Relaxed surfaces of NaCdInBi2 (P2/m)

Miller indices refer to the conventional cell with roughly a = 8.6 Å, b = 4.8 Å, c = 8.1 Å, beta = 90.4°. A slab's termination, or an adsorbate's site, needn't be the most stable one. Unless it was free, the lattice is the bulk crystal's, which may come from another functional.

A (001) slab (16 Bi, 8 Cd, 8 In and 8 Na atoms), relaxed in r2SCAN+rVV10 with the first 18 atoms held:
40
Lattice="8.704 0 0 0 9.4645 0 0 0 30.4729" pbc="T T F"
In 7.698 2.366 12.488
In 7.698 7.098 12.488
Bi 1.887 2.366 13.128
Bi 1.887 7.098 13.128
Bi 6.329 0 13.607
Bi 6.329 4.732 13.607
Cd 3.41 0 13.873
Cd 3.41 4.732 13.873
Na 0.563 0 15.236
Na 0.563 4.732 15.236
Cd 6.421 0 16.6
Cd 6.421 4.732 16.6
Bi 3.501 0 16.866
Bi 3.501 4.732 16.866
Bi 7.943 2.366 17.345
Bi 7.943 7.098 17.345
In 2.133 2.366 17.985
In 2.133 7.098 17.985
Na 0.299 0 7.919
Bi 3.026 4.732 8.794
Bi 3.235 0 8.978
Cd 5.829 4.732 9.367
Bi 7.61 2.456 9.483
Bi 7.61 7.009 9.483
Cd 6.078 0 9.602
In 1.869 2.387 10.145
In 1.869 7.078 10.145
Na 4.688 2.384 11.461
Na 4.688 7.081 11.461
Na 5.142 2.348 19.012
Na 5.142 7.116 19.012
In 7.961 2.345 20.328
In 7.961 7.119 20.328
Cd 3.752 4.732 20.871
Bi 2.221 2.276 20.99
Bi 2.221 7.188 20.99
Cd 4.001 0 21.106
Bi 6.595 4.732 21.495
Bi 6.804 0 21.679
Na 0.827 4.732 22.554

A (001) slab (8 Bi, 4 Cd, 4 In and 4 Na atoms), relaxed in r2SCAN+rVV10 with the first 8 atoms held:
20
Lattice="4.7322 0 0 0 8.704 0 0 0 29.109" pbc="T T F"
In 2.366 7.698 12.488
Bi 2.366 1.887 13.128
Bi 0 6.329 13.607
Cd 0 3.41 13.873
Na 0 0.563 15.236
Cd 0 6.421 16.6
Bi 0 3.501 16.866
Bi 2.366 7.943 17.345
Na 0 0.204 7.848
Bi 0 3.098 8.881
Bi 2.366 7.536 9.418
Cd 0 5.886 9.521
In 2.366 1.837 10.179
Na 2.366 4.674 11.563
In 2.366 2.116 18.063
Na 2.366 5.141 19.067
In 2.366 7.94 20.379
Bi 2.366 2.152 21.01
Cd 0 3.824 20.978
Bi 0 6.64 21.589
